Relaxed structures from a DFT study of MoF2 adsorbed on Si-terminated tetragonal MoSi2(112)

They can include metastable forms and reference structures, such as a clean host or a free molecule. Learned potentials proposed many of the starting structures, and made any amorphous part.

A slab (F2Mo25Si60), relaxed in rev-vdW-DF2 with the first 48 atoms held:
87
Lattice="12.8556 0 0 -3.222 9.6417 0 0 0 25" pbc="T T F"
Si 3.178 3.18 6
Si 9.606 3.18 6
Si -0.039 6.394 6
Si 6.389 6.394 6
Si 3.172 9.608 6
Si 9.6 9.608 6
Si 5.609 2.397 6.673
Si 12.036 2.397 6.673
Si 2.392 5.611 6.673
Si 8.82 5.611 6.673
Si -0.825 8.825 6.673
Si 5.603 8.825 6.673
Mo 1.581 1.583 7.321
Mo 8.009 1.583 7.321
Mo 4.793 4.797 7.321
Mo 11.22 4.797 7.321
Mo 1.576 8.011 7.321
Mo 8.004 8.011 7.321
Si 3.982 0.769 7.968
Si 10.41 0.769 7.968
Si 0.765 3.983 7.968
Si 7.193 3.983 7.968
Si 3.977 7.197 7.968
Si 10.404 7.197 7.968
Si 3.196 3.199 8.641
Si 9.624 3.199 8.641
Si -0.02 6.413 8.641
Si 6.407 6.413 8.641
Si 3.191 9.627 8.641
Si 9.619 9.627 8.641
Mo 5.597 2.385 9.289
Mo 12.024 2.385 9.289
Mo 2.38 5.599 9.289
Mo 8.808 5.599 9.289
Mo -0.836 8.813 9.289
Mo 5.591 8.813 9.289
Si 1.57 1.571 9.937
Si 7.997 1.571 9.937
Si 4.781 4.785 9.937
Si 11.209 4.785 9.937
Si 1.564 7.999 9.937
Si 7.992 7.999 9.937
Si 4 0.787 10.609
Si 10.428 0.787 10.609
Si 0.784 4.001 10.609
Si 7.212 4.001 10.609
Si 3.995 7.215 10.609
Si 10.423 7.215 10.609
Mo -0.016 6.397 11.247
Mo 6.4 6.404 11.249
Mo 3.186 3.19 11.257
Mo 9.614 3.205 11.267
Mo 3.188 9.621 11.262
Mo 9.611 9.617 11.295
Si 5.602 2.406 11.841
Si 2.39 5.624 11.845
Si 8.828 5.603 11.84
Si -0.816 8.809 11.849
Si 12.019 2.404 11.851
Si 5.594 8.831 11.879
Si 8.003 8.011 12.549
Si 1.59 1.587 12.698
Si 4.801 4.785 12.722
Si 8.023 1.557 12.759
Si 11.215 4.793 12.762
Si 1.571 7.99 12.765
Mo 4.008 0.806 13.165
Mo 10.433 0.798 13.184
Mo 0.806 4.021 13.168
Mo 7.227 4.016 13.175
Mo 4.021 7.24 13.175
Mo 10.446 7.206 13.162
Si 6.431 6.41 13.847
Si 3.189 9.565 13.848
Si 3.212 3.142 13.855
Si 9.623 3.169 13.866
Si -0.017 6.386 13.853
Si 9.574 9.577 13.98
Si 5.829 2.299 14.303
Si -0.707 2.389 14.302
Si 2.631 5.518 14.313
Si -0.751 8.83 14.307
Si 8.87 5.627 14.398
Si 5.762 8.781 14.525
Mo 8.098 7.917 14.998
F 8.77 5.934 16.108
F 5.425 8.934 16.139

A slab (F2Mo25Si60), relaxed in rev-vdW-DF2 with the first 48 atoms held:
87
Lattice="12.8556 0 0 -3.222 9.6417 0 0 0 25" pbc="T T F"
Si 3.178 3.18 6
Si 9.606 3.18 6
Si -0.039 6.394 6
Si 6.389 6.394 6
Si 3.172 9.608 6
Si 9.6 9.608 6
Si 5.609 2.397 6.673
Si 12.036 2.397 6.673
Si 2.392 5.611 6.673
Si 8.82 5.611 6.673
Si -0.825 8.825 6.673
Si 5.603 8.825 6.673
Mo 1.581 1.583 7.321
Mo 8.009 1.583 7.321
Mo 4.793 4.797 7.321
Mo 11.22 4.797 7.321
Mo 1.576 8.011 7.321
Mo 8.004 8.011 7.321
Si 3.982 0.769 7.968
Si 10.41 0.769 7.968
Si 0.765 3.983 7.968
Si 7.193 3.983 7.968
Si 3.977 7.197 7.968
Si 10.404 7.197 7.968
Si 3.196 3.199 8.641
Si 9.624 3.199 8.641
Si -0.02 6.413 8.641
Si 6.407 6.413 8.641
Si 3.191 9.627 8.641
Si 9.619 9.627 8.641
Mo 5.597 2.385 9.289
Mo 12.024 2.385 9.289
Mo 2.38 5.599 9.289
Mo 8.808 5.599 9.289
Mo -0.836 8.813 9.289
Mo 5.591 8.813 9.289
Si 1.57 1.571 9.937
Si 7.997 1.571 9.937
Si 4.781 4.785 9.937
Si 11.209 4.785 9.937
Si 1.564 7.999 9.937
Si 7.992 7.999 9.937
Si 4 0.787 10.609
Si 10.428 0.787 10.609
Si 0.784 4.001 10.609
Si 7.212 4.001 10.609
Si 3.995 7.215 10.609
Si 10.423 7.215 10.609
Mo 9.615 3.191 11.245
Mo 3.199 3.183 11.256
Mo -0.026 6.403 11.297
Mo 6.404 6.407 11.255
Mo 3.18 9.617 11.256
Mo 9.61 9.629 11.277
Si 5.61 2.405 11.846
Si 2.391 5.599 11.848
Si 5.6 8.835 11.842
Si 12.042 2.385 11.853
Si 8.808 5.614 11.887
Si -0.847 8.829 11.857
Si 11.217 4.785 12.534
Si 1.584 1.585 12.749
Si 8.015 1.57 12.726
Si 4.792 4.779 12.747
Si 1.595 8.013 12.689
Si 8.022 7.984 12.775
Mo 4.028 0.808 13.17
Mo 10.436 0.815 13.171
Mo 0.808 4.008 13.164
Mo 7.237 4.027 13.177
Mo 4.01 7.239 13.16
Mo 10.434 7.194 13.201
Si 6.403 6.359 13.834
Si 3.208 3.167 13.861
Si 9.631 3.215 13.868
Si 3.209 9.573 13.855
Si 9.636 9.601 13.875
Si -0.027 6.326 14.016
Si 5.848 2.31 14.316
Si -0.808 2.467 14.336
Si 2.526 5.59 14.31
Si -0.63 8.745 14.299
Si 5.801 8.753 14.312
Si 8.949 5.583 14.575
Mo -1.538 4.743 15.134
F 8.43 5.86 16.107
F -1.444 4.603 17.006

A slab (F2Mo25Si60), relaxed in rev-vdW-DF2 with the first 48 atoms held:
87
Lattice="12.8556 0 0 -3.222 9.6417 0 0 0 25" pbc="T T F"
Si 3.178 3.18 6
Si 9.606 3.18 6
Si -0.039 6.394 6
Si 6.389 6.394 6
Si 3.172 9.608 6
Si 9.6 9.608 6
Si 5.609 2.397 6.673
Si 12.036 2.397 6.673
Si 2.392 5.611 6.673
Si 8.82 5.611 6.673
Si -0.825 8.825 6.673
Si 5.603 8.825 6.673
Mo 1.581 1.583 7.321
Mo 8.009 1.583 7.321
Mo 4.793 4.797 7.321
Mo 11.22 4.797 7.321
Mo 1.576 8.011 7.321
Mo 8.004 8.011 7.321
Si 3.982 0.769 7.968
Si 10.41 0.769 7.968
Si 0.765 3.983 7.968
Si 7.193 3.983 7.968
Si 3.977 7.197 7.968
Si 10.404 7.197 7.968
Si 3.196 3.199 8.641
Si 9.624 3.199 8.641
Si -0.02 6.413 8.641
Si 6.407 6.413 8.641
Si 3.191 9.627 8.641
Si 9.619 9.627 8.641
Mo 5.597 2.385 9.289
Mo 12.024 2.385 9.289
Mo 2.38 5.599 9.289
Mo 8.808 5.599 9.289
Mo -0.836 8.813 9.289
Mo 5.591 8.813 9.289
Si 1.57 1.571 9.937
Si 7.997 1.571 9.937
Si 4.781 4.785 9.937
Si 11.209 4.785 9.937
Si 1.564 7.999 9.937
Si 7.992 7.999 9.937
Si 4 0.787 10.609
Si 10.428 0.787 10.609
Si 0.784 4.001 10.609
Si 7.212 4.001 10.609
Si 3.995 7.215 10.609
Si 10.423 7.215 10.609
Mo 3.175 3.2 11.292
Mo 9.613 3.194 11.267
Mo -0.012 6.401 11.326
Mo 6.395 6.401 11.262
Mo 3.176 9.621 11.275
Mo 9.606 9.612 11.265
Si 12.032 2.378 11.829
Si 5.635 8.835 11.84
Si 5.615 2.368 11.853
Si 2.399 5.623 11.889
Si 8.821 5.616 11.851
Si -0.819 8.818 11.862
Si 4.762 4.856 12.648
Si 1.572 1.595 12.666
Si 7.984 1.613 12.728
Si 11.192 4.806 12.684
Si 1.558 8.011 12.741
Si 7.997 8.031 12.755
Mo 3.993 0.798 13.186
Mo 10.456 0.813 13.171
Mo 0.785 4.003 13.152
Mo 7.226 4.047 13.172
Mo -2.409 7.234 13.175
Mo 4.046 7.269 13.154
Si 6.314 0.02 13.884
Si 12.802 0.042 13.868
Si 9.552 3.23 13.854
Si 6.342 6.454 13.855
Si -0.136 6.354 14.086
Si 5.287 2.889 14.226
Si 2.915 2.977 14.304
Si 8.667 5.894 14.326
Si -0.947 9.032 14.336
Si 5.454 9.148 14.287
Si 11.863 2.656 14.379
Si 2.682 5.976 14.613
Mo 1.054 4.563 15.433
F 2.439 2.702 15.968
F -0.733 2.881 16.041
